Relaxed surfaces of OAs2Mg4 (Fd-3m)

Miller indices refer to the conventional cell with roughly a = 10.1 Å. A slab's termination, or an adsorbate's site, needn't be the most stable one. Unless it was free, the lattice is the bulk crystal's, which may come from another functional.

A (210) slab (20 As, 40 Mg and 10 O atoms, net moment 0.3 μB), relaxed in r2SCAN with the first 23 atoms held:
70
Lattice="10.314 0 0 -5.157 11.5314 0 0 0 25.9442" pbc="T T F"
O -3.868 9.802 11.196
Mg -0.069 2.275 11.68
Mg -2.648 8.165 11.742
As 2.578 2.306 11.773
Mg 2.648 7.979 11.803
As 0 8.072 11.773
Mg 5.226 2.337 11.865
O 3.868 6.342 12.349
Mg 5.226 10.347 12.833
As 0 4.613 12.926
Mg 2.648 4.705 12.895
As 2.578 10.378 12.926
Mg 7.666 4.52 12.957
Mg -0.069 10.409 13.019
O 6.446 2.883 13.502
Mg 7.666 1.246 14.048
Mg 5.088 6.888 13.986
Mg 2.648 1.06 14.11
As 0 1.153 14.079
As -2.578 6.919 14.079
Mg 0.069 6.95 14.172
O -1.289 10.955 14.655
Mg 5.226 3.428 15.139
Mg -3.406 10.003 7.833
As 1.952 1.022 7.949
As 5.031 5.934 7.937
As 4.15 10.021 7.857
Mg 4.415 1.368 8.349
O -2.108 8.739 8.503
Mg 2.612 6.372 8.562
Mg -2.985 7.001 8.595
Mg 9.913 0.814 8.744
As 5.081 3.718 9.043
As 2.351 8.826 9.175
Mg 2.402 3.373 9.411
O 1.529 5.086 9.444
Mg -0.38 9.207 9.387
Mg 7.547 2.991 9.684
Mg 5.072 8.911 10.073
O 8.849 1.563 10.211
As 5.205 0.145 10.418
Mg 2.578 11.253 10.449
As 7.868 5.392 10.451
Mg 0.102 5.692 10.603
Mg -2.744 11.492 10.555
Mg 5.148 5.951 10.78
Mg 0.215 3.465 15.134
Mg 2.182 9.318 15.362
As 2.788 3.64 15.474
Mg -2.745 9.519 15.596
O 1.134 7.617 15.695
As 4.482 8.332 15.975
Mg 4.683 10.987 16.094
Mg 2.69 6.373 16.3
Mg 4.753 0.111 16.403
Mg -2.165 5.697 16.395
As 7.311 0.303 16.519
O -0.929 4.149 16.598
O -3.766 10.958 16.733
Mg 1.674 1.372 17.123
Mg 8.054 2.729 17.223
As 6.119 4.433 17.419
Mg 0.44 7.504 17.607
Mg 5.88 7.015 17.663
As -2.024 8.099 17.801
Mg 0.489 4.151 17.973
Mg 3.69 3.741 18.094
Mg -2.705 10.483 18.372
As 3.735 1.124 18.62
As 2.113 5.9 18.799

A (210) slab (20 As, 40 Mg and 10 O atoms), relaxed in r2SCAN with the first 22 atoms held:
70
Lattice="10.314 0 0 -5.157 11.5314 0 0 0 25.9751" pbc="T T F"
O -3.868 9.802 11.227
Mg -0.069 2.275 11.711
As 2.578 2.306 11.803
Mg 2.648 7.979 11.834
As 0 8.072 11.803
Mg -2.648 8.165 11.773
Mg 5.226 2.337 11.896
O 3.868 6.342 12.38
Mg 2.648 4.705 12.926
Mg 5.226 10.347 12.864
Mg 7.666 4.52 12.988
As 0 4.613 12.957
Mg -0.069 10.409 13.049
As 2.578 10.378 12.957
O 6.446 2.883 13.533
Mg 5.088 6.888 14.017
Mg 2.648 1.06 14.141
As 0 1.153 14.11
Mg 7.666 1.246 14.079
As -2.578 6.919 14.11
Mg 0.069 6.95 14.203
O -1.289 10.955 14.686
As 5.611 9.011 6.844
Mg 3.505 10.365 7.333
Mg -2.588 10.17 7.58
As 5.34 6.772 7.933
As 1.961 1.086 8.134
Mg -2.52 7.227 8.461
O -1.49 8.857 8.454
Mg 9.747 1.21 8.573
Mg 2.845 6.55 8.642
Mg 4.398 1.505 8.779
As 2.646 9.024 9.327
As 5.128 3.788 9.44
Mg 2.467 3.522 9.51
O 1.667 5.278 9.458
Mg 5.303 9.127 9.555
Mg 0.043 9.27 9.557
Mg 7.592 3.232 9.719
O 8.859 1.754 10.295
As -2.391 5.67 10.527
Mg 2.539 11.467 10.532
Mg 0.209 5.765 10.649
Mg -2.764 11.484 10.614
As 5.105 0.05 10.682
Mg 5.169 5.956 10.772
Mg 0.793 3.534 15.224
As 3.409 4.04 15.208
Mg -2.417 9.356 15.196
Mg 5.841 3.222 15.443
Mg 2.129 9.372 15.442
O 1.09 7.634 15.705
As 4.468 8.407 16
Mg 2.621 6.398 16.232
As 7.059 0.367 16.416
Mg 4.499 11.178 16.375
Mg -0.573 11.271 16.642
Mg 6.585 7.082 16.853
Mg -0.152 7.232 17.218
As 6.085 4.674 17.643
As 0.627 4.719 17.656
As -1.962 8.948 17.69
O 0.398 0.325 17.815
Mg 3.543 3.654 17.809
Mg -0.186 2.004 18.443
Mg -3.078 11.215 18.396
Mg 6.627 1.996 18.481
Mg -1.878 4.348 18.514
As 3.962 1.333 18.678
O 8.418 2.519 19.015
